Relaxed point defects in HgSn2Li2F12 (R-3)

Each is one defect in a periodic cell, named by the atoms that it adds and removes. Nearby atoms may have rearranged, and its site needn't be the most stable one. Unless it was free, the lattice is the bulk crystal's, which may come from another functional.

Mg in place of one Li atom (F48Hg4Li7MgSn8, charge +1), loosely relaxed in r2SCAN+rVV10:
68
Lattice="-9.9317 0 0 -4.9659 -8.6011 0 -4.9659 -2.867 9.7911" pbc="T T T"
Hg -14.899 -8.603 0.038
F -11.692 -8.627 1.498
F -6.711 -8.619 1.523
F -14.039 -7.084 1.521
F -9.072 -7.074 1.467
F -11.519 -5.81 1.465
F -6.545 -5.816 1.495
F -9.199 -4.321 1.469
F -4.209 -4.305 1.466
F -11.558 -2.763 1.495
F -6.589 -2.805 1.465
F -9.046 -1.503 1.523
F -4.1 -1.495 1.466
Sn -9.931 -5.735 2.633
Sn -4.952 -5.701 2.638
Sn -7.426 -1.464 2.639
Sn -2.52 -1.439 2.639
F -13.256 -8.642 3.811
F -8.259 -8.637 3.814
F -10.721 -7.156 3.786
F -5.75 -7.162 3.809
F -13.281 -5.733 3.815
F -8.306 -5.71 3.787
F -10.767 -4.341 3.785
F -5.792 -4.328 3.798
F -3.289 -2.853 3.799
F -8.255 -2.835 3.815
F -10.787 -1.402 3.81
F -5.817 -1.423 3.801
Mg -14.898 -8.602 4.91
Li -9.933 -8.601 4.91
Li -12.32 -7.117 4.875
Li -7.544 -7.114 4.879
Li -12.414 -4.302 4.909
Li -7.449 -4.304 4.909
Li -9.934 -2.981 4.875
Li -4.966 -2.869 4.875
F -14.046 -10.027 5.979
F -9.086 -10.048 5.988
F -16.559 -8.626 5.977
F -11.629 -8.629 5.979
F -14.089 -7.152 5.979
F -9.12 -7.142 5.994
F -6.576 -5.76 5.977
F -11.555 -5.735 5.992
F -14.089 -4.312 5.99
F -9.12 -4.33 5.992
F -11.589 -2.818 5.978
F -6.62 -2.847 5.99
Sn -17.409 -10.057 7.149
Sn -12.383 -10.05 7.15
Sn -14.904 -5.701 7.15
Sn -9.932 -5.735 7.152
F -15.797 -9.953 8.272
F -10.806 -9.966 8.33
F -13.277 -8.707 8.276
F -8.3 -8.684 8.289
F -15.618 -7.15 8.271
F -10.674 -7.148 8.308
F -13.301 -5.674 8.288
F -8.337 -5.67 8.308
F -10.785 -4.385 8.307
F -5.831 -4.38 8.331
F -13.158 -2.863 8.33
F -8.194 -2.849 8.288
Hg -14.921 -11.442 9.775
Hg -17.346 -7.161 9.775
Hg -12.425 -7.202 9.776

Mg in place of one Li atom (F48Hg4Li7MgSn8, charge +1), loosely relaxed in HSE06:
68
Lattice="-9.9317 0 0 -4.9659 -8.6011 0 -4.9659 -2.867 9.7911" pbc="T T T"
Hg -14.898 -8.603 0.035
F -11.687 -8.65 1.49
F -6.707 -8.64 1.513
F -14.063 -7.08 1.515
F -9.093 -7.072 1.462
F -11.509 -5.794 1.462
F -6.533 -5.799 1.492
F -9.195 -4.34 1.462
F -4.202 -4.325 1.462
F -11.58 -2.76 1.491
F -6.611 -2.804 1.465
F -9.031 -1.488 1.516
F -4.09 -1.478 1.466
Sn -9.932 -5.736 2.637
Sn -4.95 -5.698 2.638
Sn -7.424 -1.468 2.639
Sn -2.526 -1.44 2.639
F -13.255 -8.649 3.806
F -8.252 -8.643 3.81
F -5.746 -7.157 3.805
F -10.719 -7.15 3.779
F -13.289 -5.736 3.808
F -8.313 -5.71 3.779
F -10.763 -4.347 3.78
F -5.785 -4.337 3.794
F -8.254 -2.827 3.81
F -3.285 -2.844 3.794
F -10.794 -1.399 3.804
F -5.828 -1.424 3.794
Mg -14.898 -8.603 4.908
Li -9.933 -8.603 4.91
Li -12.316 -7.114 4.876
Li -7.547 -7.111 4.88
Li -12.415 -4.302 4.909
Li -7.447 -4.303 4.909
Li -9.934 -2.984 4.875
Li -4.966 -2.868 4.877
F -14.039 -10.023 5.984
F -9.076 -10.047 5.996
F -16.557 -8.635 5.983
F -11.634 -8.637 5.985
F -14.097 -7.149 5.982
F -9.125 -7.136 6
F -6.568 -5.759 5.985
F -11.548 -5.735 6
F -14.093 -4.321 5.996
F -9.122 -4.336 5.998
F -11.593 -2.81 5.983
F -6.627 -2.838 5.995
Sn -17.41 -10.062 7.15
Sn -12.376 -10.049 7.149
Sn -14.904 -5.696 7.149
Sn -9.931 -5.734 7.146
F -15.809 -9.971 8.279
F -10.817 -9.98 8.331
F -13.254 -8.709 8.282
F -8.275 -8.689 8.291
F -15.624 -7.128 8.281
F -10.681 -7.127 8.314
F -13.316 -5.691 8.29
F -8.348 -5.689 8.312
F -10.761 -4.386 8.311
F -5.812 -4.382 8.335
F -13.163 -2.844 8.335
F -8.198 -2.825 8.292
Hg -14.917 -11.446 9.778
Hg -17.351 -7.163 9.777
Hg -12.425 -7.197 9.778

Mg in place of one Li atom (F48Hg4Li7MgSn8, atomic moments summing to 0.7 μB), loosely relaxed in HSE06:
68
Lattice="-9.9317 0 0 -4.9659 -8.6011 0 -4.9659 -2.867 9.7911" pbc="T T T"
Hg -9.939 -0.018 0.04
F -11.693 -8.644 1.51
F -6.735 -8.612 1.533
F -14.043 -7.079 1.532
F -9.075 -7.07 1.497
F -11.53 -5.831 1.498
F -6.538 -5.806 1.506
F -9.242 -4.332 1.477
F -4.193 -4.306 1.48
F -6.576 -2.823 1.498
F -11.564 -2.74 1.506
F -9.019 -1.53 1.521
F -4.112 -1.488 1.493
Sn -4.944 -5.693 2.636
Sn -7.415 -1.48 2.642
Sn -2.535 -1.431 2.642
Sn -9.942 -5.741 2.65
F -13.259 -8.658 3.809
F -8.261 -8.638 3.831
F -10.723 -7.155 3.807
F -5.739 -7.158 3.81
F -13.285 -5.73 3.821
F -8.317 -5.704 3.794
F -10.769 -4.347 3.799
F -5.781 -4.342 3.804
F -8.25 -2.838 3.825
F -3.28 -2.842 3.807
F -10.794 -1.394 3.806
F -5.824 -1.423 3.813
Mg -14.897 -8.606 4.904
Li -9.938 -8.605 4.923
Li -12.323 -7.108 4.889
Li -7.55 -7.105 4.876
Li -12.416 -4.294 4.913
Li -7.442 -4.306 4.913
Li -9.929 -2.99 4.878
Li -4.962 -2.872 4.872
F -9.077 -10.05 5.984
F -14.04 -10.027 5.973
F -16.554 -8.628 5.97
F -11.639 -8.633 5.972
F -14.084 -7.147 5.961
F -9.122 -7.133 5.99
F -6.568 -5.766 5.959
F -11.551 -5.734 5.994
F -14.092 -4.314 5.974
F -9.124 -4.338 5.992
F -11.585 -2.803 5.972
F -6.622 -2.84 5.98
Sn -17.412 -10.056 7.146
Sn -12.372 -10.053 7.147
Sn -14.908 -5.686 7.135
Sn -9.932 -5.739 7.153
F -15.603 -7.152 8.24
F -10.8 -9.967 8.306
F -15.806 -9.943 8.262
F -13.277 -8.721 8.261
F -8.293 -8.676 8.263
F -10.683 -7.145 8.292
F -13.312 -5.666 8.265
F -8.345 -5.68 8.302
F -10.78 -4.387 8.293
F -5.851 -4.381 8.301
F -13.145 -2.858 8.315
F -8.189 -2.846 8.272
Hg -14.915 -11.437 9.779
Hg -17.32 -7.169 9.78
Hg -12.445 -7.191 9.782
